Relaxed structures from a DFT study of C2H5 adsorbed on Al-terminated θ-CuAl2(001) precovered with 4.1 C2H5 per nm²

They can include metastable forms and reference structures, such as a clean host or a free molecule. Learned potentials proposed many of the starting structures, and made any amorphous part.

A slab (Al64C14Cu24H35), relaxed in rev-vdW-DF2 with the first 48 atoms held:
137
Lattice="12.0884 0 0 0 12.0884 0 0 0 25" pbc="T T F"
Al 3.979 0.957 6
Al 10.023 0.957 6
Al 0.957 2.065 6
Al 7.001 2.065 6
Al 5.088 3.979 6
Al 11.132 3.979 6
Al 2.065 5.088 6
Al 8.11 5.088 6
Al 3.979 7.001 6
Al 10.023 7.001 6
Al 0.957 8.11 6
Al 7.001 8.11 6
Al 5.088 10.023 6
Al 11.132 10.023 6
Al 2.065 11.132 6
Al 8.11 11.132 6
Cu 0 0 7.218
Cu 6.044 0 7.218
Cu 3.022 3.022 7.218
Cu 9.066 3.022 7.218
Cu 0 6.044 7.218
Cu 6.044 6.044 7.218
Cu 3.022 9.066 7.218
Cu 9.066 9.066 7.218
Al 2.065 0.957 8.435
Al 8.11 0.957 8.435
Al 5.088 2.065 8.435
Al 11.132 2.065 8.435
Al 0.957 3.979 8.435
Al 7.001 3.979 8.435
Al 3.979 5.088 8.435
Al 10.023 5.088 8.435
Al 2.065 7.001 8.435
Al 8.11 7.001 8.435
Al 5.088 8.11 8.435
Al 11.132 8.11 8.435
Al 0.957 10.023 8.435
Al 7.001 10.023 8.435
Al 3.979 11.132 8.435
Al 10.023 11.132 8.435
Cu 0 0 9.653
Cu 6.044 0 9.653
Cu 3.022 3.022 9.653
Cu 9.066 3.022 9.653
Cu 0 6.044 9.653
Cu 6.044 6.044 9.653
Cu 3.022 9.066 9.653
Cu 9.066 9.066 9.653
Al 2.121 5.152 10.729
Al 9.97 6.929 10.74
Al 10.013 0.934 10.769
Al 0.961 2.054 10.82
Al 7.025 2.052 10.827
Al 5.111 3.962 10.796
Al 6.957 8.12 10.783
Al 5.044 10.046 10.825
Al 8.124 11.135 10.798
Al 3.967 0.93 10.866
Al 11.109 3.997 10.869
Al 8.066 5.028 10.869
Al 4.02 7.049 10.865
Al 0.99 8.093 10.894
Al 11.129 10.037 10.868
Al 2.097 11.144 10.87
Cu 3.034 2.985 12.115
Cu 6.05 6.031 12.126
Cu 12.081 6.048 12.111
Cu 9.059 9.06 12.094
Cu 6.038 12.065 12.142
Cu 9.046 3.068 12.175
Cu 3.045 9.027 12.209
Cu 0.011 12.08 12.181
Al 8.316 0.782 13.023
Al 5.282 2.229 12.993
Al 0.96 4.03 13.016
Al 3.797 5.218 12.978
Al 8.292 6.839 12.983
Al 11.088 8.072 13.048
Al 6.925 9.815 12.987
Al 11.099 2.092 13.057
Al 0.885 9.948 13.067
Al 1.647 1.403 13.513
Al 7.142 4.16 13.548
Al 4.422 10.651 13.506
Al 10.23 4.948 13.57
Al 1.859 7.128 13.56
Al 4.983 7.818 13.567
Al 10.179 10.884 13.56
C 1.959 1.394 15.49
C 5.221 7.45 15.541
C 9.935 10.641 15.544
C 4.21 10.886 15.478
C 7.116 4.269 15.565
C 10.502 4.903 15.567
C 1.562 7.173 15.555
H 7.41 7.66 15.592
H 8.832 10.601 15.642
H 5.189 0.737 15.743
H 3.016 1.164 15.689
H 5.216 6.355 15.657
H 0.502 7.402 15.748
H 3.186 11.209 15.709
H 1.836 2.454 15.782
H 4.918 4.222 15.772
H 1.432 4.997 15.824
H 11.308 5.627 15.777
H 10.27 8.492 15.808
H 7.968 3.677 15.937
H 7.312 5.312 15.862
H 4.293 9.864 15.881
H 10.042 2.803 16.022
H 11.774 3.176 15.987
H 9.582 5.357 15.973
H 2.132 8.024 15.969
H 1.07 11.537 15.999
H 6.274 11.453 15.956
H 10.239 11.592 16.016
H 5.712 2.676 16.084
H 4.348 7.817 16.104
C 6.513 8.021 16.132
H 6.541 9.122 16.083
C 5.243 11.799 16.14
H 12.063 0.819 16.199
C 5.822 3.764 16.21
H 3.032 5.666 16.174
H 11.666 9.499 16.243
C 1.024 0.506 16.312
C 10.79 3.578 16.273
C 1.954 5.869 16.259
C 10.566 9.454 16.268
H 6.647 7.736 17.19
H 5.106 11.862 17.233
H 5.794 3.97 17.294
H 1.703 5.884 17.334
H 10.262 9.402 17.328
H 1.261 0.537 17.389
H 10.788 3.682 17.372

A slab (Al64C14Cu24H35), relaxed in rev-vdW-DF2 with the first 48 atoms held:
137
Lattice="12.0884 0 0 0 12.0884 0 0 0 25" pbc="T T F"
Al 3.979 0.957 6
Al 10.023 0.957 6
Al 0.957 2.065 6
Al 7.001 2.065 6
Al 5.088 3.979 6
Al 11.132 3.979 6
Al 2.065 5.088 6
Al 8.11 5.088 6
Al 3.979 7.001 6
Al 10.023 7.001 6
Al 0.957 8.11 6
Al 7.001 8.11 6
Al 5.088 10.023 6
Al 11.132 10.023 6
Al 2.065 11.132 6
Al 8.11 11.132 6
Cu 0 0 7.218
Cu 6.044 0 7.218
Cu 3.022 3.022 7.218
Cu 9.066 3.022 7.218
Cu 0 6.044 7.218
Cu 6.044 6.044 7.218
Cu 3.022 9.066 7.218
Cu 9.066 9.066 7.218
Al 2.065 0.957 8.435
Al 8.11 0.957 8.435
Al 5.088 2.065 8.435
Al 11.132 2.065 8.435
Al 0.957 3.979 8.435
Al 7.001 3.979 8.435
Al 3.979 5.088 8.435
Al 10.023 5.088 8.435
Al 2.065 7.001 8.435
Al 8.11 7.001 8.435
Al 5.088 8.11 8.435
Al 11.132 8.11 8.435
Al 0.957 10.023 8.435
Al 7.001 10.023 8.435
Al 3.979 11.132 8.435
Al 10.023 11.132 8.435
Cu 0 0 9.653
Cu 6.044 0 9.653
Cu 3.022 3.022 9.653
Cu 9.066 3.022 9.653
Cu 0 6.044 9.653
Cu 6.044 6.044 9.653
Cu 3.022 9.066 9.653
Cu 9.066 9.066 9.653
Al 3.951 0.912 10.827
Al 9.992 0.92 10.809
Al 0.979 2.038 10.832
Al 7.011 2.054 10.83
Al 11.127 3.972 10.818
Al 2.099 5.102 10.753
Al 8.153 5.118 10.826
Al 3.965 6.97 10.757
Al 9.989 6.976 10.832
Al 0.946 8.12 10.833
Al 7.03 8.085 10.837
Al 5.096 10.025 10.817
Al 2.095 11.164 10.826
Al 8.145 11.163 10.809
Al 5.066 3.999 10.893
Al 11.099 10.058 10.861
Cu 6.051 0 12.133
Cu 3.029 3.003 12.13
Cu 9.065 3.016 12.134
Cu 6.049 6.034 12.138
Cu 12.072 6.022 12.107
Cu 3.046 9.076 12.108
Cu 9.092 9.064 12.164
Cu 0.011 12.066 12.154
Al 5.086 2.099 13.035
Al 11.172 2.095 12.978
Al 0.999 4.012 13.048
Al 6.97 3.983 13.035
Al 2.257 6.803 12.999
Al 6.97 9.982 12.981
Al 5.056 8.068 13.058
Al 11.219 8.064 13.053
Al 1.011 9.943 13.053
Al 10.36 4.751 13.44
Al 4.308 10.797 13.434
Al 1.711 1.327 13.479
Al 7.689 1.377 13.492
Al 7.742 7.342 13.473
Al 4.129 4.91 13.557
Al 10.522 10.646 13.566
C 10.284 4.727 15.449
C 4.319 10.909 15.44
C 7.942 1.126 15.464
C 1.863 1.189 15.479
C 7.912 7.226 15.472
C 4.313 4.667 15.552
C 10.399 10.884 15.554
H 7.632 0.097 15.714
H 9.019 1.192 15.692
H 2.892 1.487 15.746
H 10.427 3.663 15.713
H 8.981 7.11 15.711
H 5.371 10.711 15.713
H 1.766 0.126 15.756
H 3.633 3.842 15.834
H 5.33 4.321 15.797
H 9.27 4.983 15.79
H 7.418 6.291 15.793
H 9.344 11.004 15.837
H 10.89 11.845 15.791
H 4.122 11.944 15.757
H 0.27 5.307 15.86
H 11.228 6.659 15.893
H 3.627 8.883 15.901
H 7.785 9.372 15.913
H 2.334 10.083 15.883
H 11.909 1.787 16.028
H 0.997 3.107 16.094
H 7.447 3.164 16.11
H 4.673 6.753 16.108
H 6.253 8.507 16.12
H 6.078 2.04 16.174
C 11.332 5.592 16.151
H 2.962 6.291 16.151
C 7.342 8.418 16.249
H 10.524 8.792 16.188
H 0.003 9.613 16.159
C 3.392 9.928 16.158
C 0.867 2.029 16.283
C 7.165 2.121 16.332
C 3.983 5.928 16.357
C 11.022 9.755 16.383
H 11.268 5.515 17.25
H 7.543 8.332 17.331
H 3.456 10.021 17.256
H 0.983 1.868 17.369
H 7.356 1.955 17.407
H 4.061 5.76 17.445
H 10.933 9.953 17.465

A slab (Al64C14Cu24H35), relaxed in rev-vdW-DF2 with the first 48 atoms held:
137
Lattice="12.0884 0 0 0 12.0884 0 0 0 25" pbc="T T F"
Al 3.979 0.957 6
Al 10.023 0.957 6
Al 0.957 2.065 6
Al 7.001 2.065 6
Al 5.088 3.979 6
Al 11.132 3.979 6
Al 2.065 5.088 6
Al 8.11 5.088 6
Al 3.979 7.001 6
Al 10.023 7.001 6
Al 0.957 8.11 6
Al 7.001 8.11 6
Al 5.088 10.023 6
Al 11.132 10.023 6
Al 2.065 11.132 6
Al 8.11 11.132 6
Cu 0 0 7.218
Cu 6.044 0 7.218
Cu 3.022 3.022 7.218
Cu 9.066 3.022 7.218
Cu 0 6.044 7.218
Cu 6.044 6.044 7.218
Cu 3.022 9.066 7.218
Cu 9.066 9.066 7.218
Al 2.065 0.957 8.435
Al 8.11 0.957 8.435
Al 5.088 2.065 8.435
Al 11.132 2.065 8.435
Al 0.957 3.979 8.435
Al 7.001 3.979 8.435
Al 3.979 5.088 8.435
Al 10.023 5.088 8.435
Al 2.065 7.001 8.435
Al 8.11 7.001 8.435
Al 5.088 8.11 8.435
Al 11.132 8.11 8.435
Al 0.957 10.023 8.435
Al 7.001 10.023 8.435
Al 3.979 11.132 8.435
Al 10.023 11.132 8.435
Cu 0 0 9.653
Cu 6.044 0 9.653
Cu 3.022 3.022 9.653
Cu 9.066 3.022 9.653
Cu 0 6.044 9.653
Cu 6.044 6.044 9.653
Cu 3.022 9.066 9.653
Cu 9.066 9.066 9.653
Al 9.969 6.935 10.724
Al 3.966 0.955 10.781
Al 7.036 2.045 10.828
Al 5.123 3.965 10.796
Al 2.113 5.149 10.758
Al 6.981 8.12 10.797
Al 5.07 10.031 10.815
Al 11.127 10.032 10.819
Al 2.075 11.159 10.771
Al 9.983 0.939 10.85
Al 0.955 2.046 10.877
Al 11.096 3.995 10.889
Al 8.069 5.037 10.866
Al 4.02 7.051 10.868
Al 0.983 8.088 10.876
Al 8.117 11.153 10.862
Cu 6.054 0.018 12.128
Cu 3.01 3.011 12.113
Cu 0.018 6.035 12.113
Cu 6.044 6.052 12.128
Cu 9.057 9.108 12.12
Cu 9.03 3.06 12.215
Cu 3.056 9.025 12.17
Cu 12.062 12.084 12.165
Al 11.175 2.126 13.048
Al 5.131 2.235 13.006
Al 3.817 5.234 12.99
Al 8.303 6.864 12.974
Al 11.124 8.047 13.014
Al 6.8 9.855 12.984
Al 3.795 11.32 13.007
Al 0.976 3.993 13.063
Al 0.998 9.985 13.053
Al 7.649 1.428 13.508
Al 1.902 7.125 13.546
Al 10.483 10.661 13.543
Al 1.887 1.146 13.558
Al 7.085 4.245 13.557
Al 10.26 4.942 13.575
Al 4.947 7.915 13.55
C 7.795 1.145 15.481
C 6.886 4.587 15.54
C 1.498 7.193 15.522
C 10.106 10.728 15.509
C 1.724 1.194 15.569
H 4.695 4.431 15.579
C 10.435 4.999 15.58
H 0.429 7.425 15.648
C 5.001 7.835 15.569
H 9.017 10.833 15.626
H 8.805 0.802 15.743
H 6.941 5.676 15.685
H 6.766 11.307 15.655
H 0.686 1.456 15.833
H 1.365 5.013 15.776
H 11.207 5.758 15.788
H 7.199 7.734 15.76
H 5.709 0.609 15.89
H 2.356 2.024 15.936
H 7.708 2.158 15.905
H 9.485 5.444 15.923
H 4.747 6.812 15.889
H 4.19 8.486 15.94
H 10.166 8.561 15.867
H 1.486 11.127 15.905
H 10.562 11.642 15.929
H 2.044 8.042 15.971
H 6.521 9.341 16.035
H 3.161 11.689 16.045
C 6.728 0.233 16.085
H 10.011 2.916 16.125
H 5.522 2.951 16.08
H 11.734 3.329 16.125
C 5.577 4.051 16.126
H 7.747 4.165 16.082
C 6.334 8.268 16.191
H 2.92 5.7 16.269
C 1.837 5.892 16.256
H 11.676 9.401 16.279
C 10.58 9.496 16.288
C 2.114 11.968 16.253
C 10.731 3.717 16.359
H 6.839 0.129 17.178
H 5.445 4.343 17.183
H 1.489 5.902 17.303
H 6.356 8.089 17.28
H 10.26 9.537 17.343
H 1.999 12.021 17.349
H 10.693 3.878 17.451

A slab (Al64C14Cu24H35), relaxed in rev-vdW-DF2 with the first 48 atoms held:
137
Lattice="12.0884 0 0 0 12.0884 0 0 0 25" pbc="T T F"
Al 3.979 0.957 6
Al 10.023 0.957 6
Al 0.957 2.065 6
Al 7.001 2.065 6
Al 5.088 3.979 6
Al 11.132 3.979 6
Al 2.065 5.088 6
Al 8.11 5.088 6
Al 3.979 7.001 6
Al 10.023 7.001 6
Al 0.957 8.11 6
Al 7.001 8.11 6
Al 5.088 10.023 6
Al 11.132 10.023 6
Al 2.065 11.132 6
Al 8.11 11.132 6
Cu 0 0 7.218
Cu 6.044 0 7.218
Cu 3.022 3.022 7.218
Cu 9.066 3.022 7.218
Cu 0 6.044 7.218
Cu 6.044 6.044 7.218
Cu 3.022 9.066 7.218
Cu 9.066 9.066 7.218
Al 2.065 0.957 8.435
Al 8.11 0.957 8.435
Al 5.088 2.065 8.435
Al 11.132 2.065 8.435
Al 0.957 3.979 8.435
Al 7.001 3.979 8.435
Al 3.979 5.088 8.435
Al 10.023 5.088 8.435
Al 2.065 7.001 8.435
Al 8.11 7.001 8.435
Al 5.088 8.11 8.435
Al 11.132 8.11 8.435
Al 0.957 10.023 8.435
Al 7.001 10.023 8.435
Al 3.979 11.132 8.435
Al 10.023 11.132 8.435
Cu 0 0 9.653
Cu 6.044 0 9.653
Cu 3.022 3.022 9.653
Cu 9.066 3.022 9.653
Cu 0 6.044 9.653
Cu 6.044 6.044 9.653
Cu 3.022 9.066 9.653
Cu 9.066 9.066 9.653
Al 9.974 0.928 10.735
Al 0.895 2.105 10.73
Al 5.118 9.977 10.746
Al 5.138 3.945 10.756
Al 11.071 4.018 10.836
Al 2.117 5.14 10.768
Al 7.023 8.083 10.806
Al 2.074 11.121 10.818
Al 8.086 11.122 10.809
Al 4.022 0.968 10.856
Al 7.046 2.042 10.873
Al 8.114 5.121 10.874
Al 9.995 6.99 10.858
Al 4.024 7.057 10.896
Al 0.906 8.125 10.857
Al 11.106 9.997 10.891
Cu 3.092 3.013 12.084
Cu 12.046 6.008 12.146
Cu 6.058 6.091 12.144
Cu 9.022 9.059 12.149
Cu 0.019 12.005 12.121
Cu 6.095 0.084 12.179
Cu 9.052 3.08 12.162
Cu 2.982 9.068 12.161
Al 2.118 0.982 12.959
Al 11.139 1.96 13.027
Al 0.999 3.843 12.982
Al 6.779 3.841 12.996
Al 2.12 6.877 13.03
Al 6.77 9.935 13.013
Al 4.04 11.162 13.008
Al 9.792 11.374 12.983
Al 4.006 5.047 13.093
Al 11.096 8.101 13.146
Al 7.673 7.403 13.492
Al 7.944 1.239 13.574
Al 4.903 1.946 13.58
Al 10.526 4.565 13.598
Al 4.819 7.979 13.581
Al 1.448 10.509 13.61
C 11.297 8.223 15.132
H 7.742 4.721 15.392
C 7.825 6.916 15.437
H 10.951 7.222 15.448
H 0.278 8.242 15.399
C 4.436 1.806 15.544
H 10.798 10.322 15.53
H 1.428 0.886 15.649
C 8.037 1.313 15.588
H 2.684 3.131 15.59
C 10.526 4.559 15.613
H 6.163 5.498 15.613
C 4.393 8.043 15.56
C 1.456 10.777 15.618
H 3.879 0.874 15.743
H 8.877 6.991 15.746
H 3.292 8.007 15.65
H 9.429 9.215 15.668
H 11.913 0.154 15.811
H 9.103 1.527 15.795
H 4.602 10.222 15.756
H 9.942 3.67 15.909
H 4.214 3.954 15.937
H 0.472 5.345 15.913
C 7.231 5.576 15.872
C 10.509 9.31 15.86
H 2.52 10.711 15.901
H 8.201 11.238 15.867
H 7.467 2.166 15.993
H 0.361 3.575 15.983
H 9.973 5.423 16.005
H 7.308 7.738 15.962
C 0.884 0.029 16.089
H 5.392 1.71 16.082
C 3.66 3.009 16.088
H 4.765 7.133 16.062
H 0.956 9.95 16.141
H 6.562 11.865 16.108
C 11.923 4.507 16.244
C 7.628 0.003 16.268
C 4.93 9.294 16.261
H 6.031 9.327 16.267
H 7.317 5.417 16.961
H 10.653 9.274 16.954
H 0.954 0.142 17.185
H 3.463 2.924 17.171
H 11.873 4.554 17.346
H 4.593 9.366 17.309
H 7.799 0.025 17.358

A slab (Al64C14Cu24H35), relaxed in rev-vdW-DF2 with the first 48 atoms held:
137
Lattice="12.0884 0 0 0 12.0884 0 0 0 25" pbc="T T F"
Al 3.979 0.957 6
Al 10.023 0.957 6
Al 0.957 2.065 6
Al 7.001 2.065 6
Al 5.088 3.979 6
Al 11.132 3.979 6
Al 2.065 5.088 6
Al 8.11 5.088 6
Al 3.979 7.001 6
Al 10.023 7.001 6
Al 0.957 8.11 6
Al 7.001 8.11 6
Al 5.088 10.023 6
Al 11.132 10.023 6
Al 2.065 11.132 6
Al 8.11 11.132 6
Cu 0 0 7.218
Cu 6.044 0 7.218
Cu 3.022 3.022 7.218
Cu 9.066 3.022 7.218
Cu 0 6.044 7.218
Cu 6.044 6.044 7.218
Cu 3.022 9.066 7.218
Cu 9.066 9.066 7.218
Al 2.065 0.957 8.435
Al 8.11 0.957 8.435
Al 5.088 2.065 8.435
Al 11.132 2.065 8.435
Al 0.957 3.979 8.435
Al 7.001 3.979 8.435
Al 3.979 5.088 8.435
Al 10.023 5.088 8.435
Al 2.065 7.001 8.435
Al 8.11 7.001 8.435
Al 5.088 8.11 8.435
Al 11.132 8.11 8.435
Al 0.957 10.023 8.435
Al 7.001 10.023 8.435
Al 3.979 11.132 8.435
Al 10.023 11.132 8.435
Cu 0 0 9.653
Cu 6.044 0 9.653
Cu 3.022 3.022 9.653
Cu 9.066 3.022 9.653
Cu 0 6.044 9.653
Cu 6.044 6.044 9.653
Cu 3.022 9.066 9.653
Cu 9.066 9.066 9.653
Al 2.116 5.152 10.748
Al 9.97 6.941 10.731
Al 3.968 0.957 10.784
Al 7.034 2.045 10.818
Al 5.125 3.964 10.8
Al 6.99 8.116 10.802
Al 5.075 10.024 10.811
Al 11.126 10.039 10.826
Al 2.081 11.161 10.756
Al 9.983 0.94 10.855
Al 0.962 2.048 10.878
Al 11.1 3.995 10.883
Al 8.072 5.041 10.867
Al 4.027 7.048 10.868
Al 0.982 8.09 10.867
Al 8.112 11.156 10.87
Cu 6.04 0.004 12.126
Cu 3.022 3.013 12.111
Cu 0.011 6.039 12.11
Cu 6.044 6.041 12.135
Cu 9.061 9.133 12.146
Cu 12.07 0 12.166
Cu 9.04 3.06 12.203
Cu 3.065 9.014 12.164
Al 11.191 2.133 13.047
Al 5.144 2.225 13.008
Al 3.799 5.239 12.991
Al 8.3 6.867 12.982
Al 11.14 8.063 13.004
Al 6.787 9.843 12.999
Al 1.021 9.992 13.035
Al 3.778 11.312 13.007
Al 0.986 4.008 13.057
Al 7.678 1.39 13.457
Al 1.893 1.159 13.565
Al 7.101 4.226 13.555
Al 10.255 4.936 13.573
Al 1.884 7.131 13.553
Al 4.945 7.905 13.56
Al 10.518 10.668 13.588
C 7.968 1.029 15.398
C 6.911 4.501 15.55
C 1.456 7.243 15.525
H 7.619 10.963 15.485
H 9.052 1 15.591
C 1.788 1.35 15.572
H 4.716 4.355 15.611
C 10.438 5.001 15.577
H 0.384 7.48 15.634
C 4.936 7.736 15.572
C 10.55 10.655 15.601
H 6.976 5.584 15.737
H 1.934 2.417 15.821
H 1.322 5.069 15.818
H 11.214 5.759 15.772
H 4.738 6.684 15.83
H 7.125 7.748 15.814
H 11.62 10.795 15.846
H 6.178 11.935 15.819
H 0.76 1.098 15.887
H 7.606 1.941 15.9
H 9.492 5.453 15.925
H 10.572 8.476 15.873
H 3.84 0.738 16.048
H 5.542 2.851 16.038
H 1.992 8.103 15.962
H 4.079 8.316 15.954
H 8.963 9.195 16.003
H 10.029 11.525 16.023
C 7.269 11.889 15.972
H 11.703 3.286 16.082
C 5.605 3.949 16.13
H 7.774 4.05 16.064
H 2.665 11.504 16.129
H 9.968 2.953 16.194
C 6.223 8.213 16.25
H 6.346 9.301 16.151
C 10.025 9.364 16.234
C 2.803 0.491 16.334
H 2.868 5.768 16.32
C 1.785 5.956 16.288
C 10.734 3.725 16.366
H 7.448 11.768 17.055
H 5.489 4.195 17.2
H 1.423 5.985 17.331
H 6.232 7.978 17.329
H 10.127 9.374 17.333
H 2.725 0.629 17.426
H 10.768 3.911 17.453

A slab (Al64C12Cu24H30), relaxed in rev-vdW-DF2 with the first 48 atoms held:
130
Lattice="12.0884 0 0 0 12.0884 0 0 0 25" pbc="T T F"
Al 3.979 0.957 6
Al 10.023 0.957 6
Al 0.957 2.065 6
Al 7.001 2.065 6
Al 5.088 3.979 6
Al 11.132 3.979 6
Al 2.065 5.088 6
Al 8.11 5.088 6
Al 3.979 7.001 6
Al 10.023 7.001 6
Al 0.957 8.11 6
Al 7.001 8.11 6
Al 5.088 10.023 6
Al 11.132 10.023 6
Al 2.065 11.132 6
Al 8.11 11.132 6
Cu 0 0 7.218
Cu 6.044 0 7.218
Cu 3.022 3.022 7.218
Cu 9.066 3.022 7.218
Cu 0 6.044 7.218
Cu 6.044 6.044 7.218
Cu 3.022 9.066 7.218
Cu 9.066 9.066 7.218
Al 2.065 0.957 8.435
Al 8.11 0.957 8.435
Al 5.088 2.065 8.435
Al 11.132 2.065 8.435
Al 0.957 3.979 8.435
Al 7.001 3.979 8.435
Al 3.979 5.088 8.435
Al 10.023 5.088 8.435
Al 2.065 7.001 8.435
Al 8.11 7.001 8.435
Al 5.088 8.11 8.435
Al 11.132 8.11 8.435
Al 0.957 10.023 8.435
Al 7.001 10.023 8.435
Al 3.979 11.132 8.435
Al 10.023 11.132 8.435
Cu 0 0 9.653
Cu 6.044 0 9.653
Cu 3.022 3.022 9.653
Cu 9.066 3.022 9.653
Cu 0 6.044 9.653
Cu 6.044 6.044 9.653
Cu 3.022 9.066 9.653
Cu 9.066 9.066 9.653
Al 3.931 0.935 10.822
Al 0.997 2.043 10.832
Al 6.941 2.119 10.762
Al 11.154 3.953 10.813
Al 8.119 5.121 10.767
Al 3.921 6.96 10.806
Al 10.007 6.983 10.77
Al 0.991 8.08 10.844
Al 5.061 10.015 10.829
Al 11.153 10.002 10.804
Al 2.084 11.165 10.842
Al 8.153 11.183 10.76
Al 10.06 0.996 10.87
Al 5.012 4.03 10.863
Al 2.069 5.081 10.869
Al 7.01 8.072 10.876
Cu 9.098 3.026 12.09
Cu 6.035 6.02 12.149
Cu 0.018 6.051 12.136
Cu 9.05 9.034 12.105
Cu 5.98 12.05 12.119
Cu 12.07 0.061 12.162
Cu 3.014 3.017 12.178
Cu 3.001 9.085 12.167
Al 8.086 0.932 13.02
Al 5.186 2.05 13.023
Al 0.735 3.879 13.014
Al 9.826 5.271 12.993
Al 5.126 8.088 12.997
Al 0.832 10.033 13.024
Al 7.027 9.984 13.014
Al 7.088 3.952 13.069
Al 11.05 8.112 13.096
Al 9.942 11.153 13.067
Al 1.6 1.383 13.505
Al 7.947 7.16 13.547
Al 1.623 7.432 13.51
Al 10.849 1.962 13.567
Al 4.464 4.628 13.557
Al 4.425 10.668 13.559
C 1.879 1.005 15.455
H 8.227 1.982 15.542
C 10.406 2.236 15.522
C 4.219 4.768 15.542
C 1.822 7.294 15.497
C 7.688 7.378 15.539
H 1.419 10.947 15.541
H 10.396 3.343 15.585
C 4.484 10.701 15.571
H 2.959 0.91 15.654
H 3.138 4.832 15.748
H 6.634 7.634 15.748
H 0.879 5.337 15.833
H 2.853 7.01 15.757
H 1.7 8.335 15.849
H 6.636 11.065 15.807
H 5.656 0.448 15.868
H 4.66 5.725 15.871
H 8.283 8.254 15.857
H 4.547 9.634 15.853
H 0.029 11.987 15.869
H 1.565 1.935 15.963
H 4.392 2.638 16.033
H 7.524 5.245 16.026
H 11.86 6.705 15.993
H 3.54 11.066 15.996
C 1.115 11.895 16.024
H 9.122 0.574 16.149
C 9.12 1.676 16.124
H 11.278 1.917 16.118
H 5.913 3.53 16.201
H 9.164 5.891 16.192
C 0.808 6.38 16.189
C 5.67 11.472 16.157
C 4.823 3.606 16.339
C 8.098 6.135 16.338
H 1.286 11.764 17.107
H 8.95 2.032 17.156
H 0.945 6.36 17.283
H 5.683 11.433 17.26
H 4.633 3.714 17.421
H 7.933 6.262 17.421
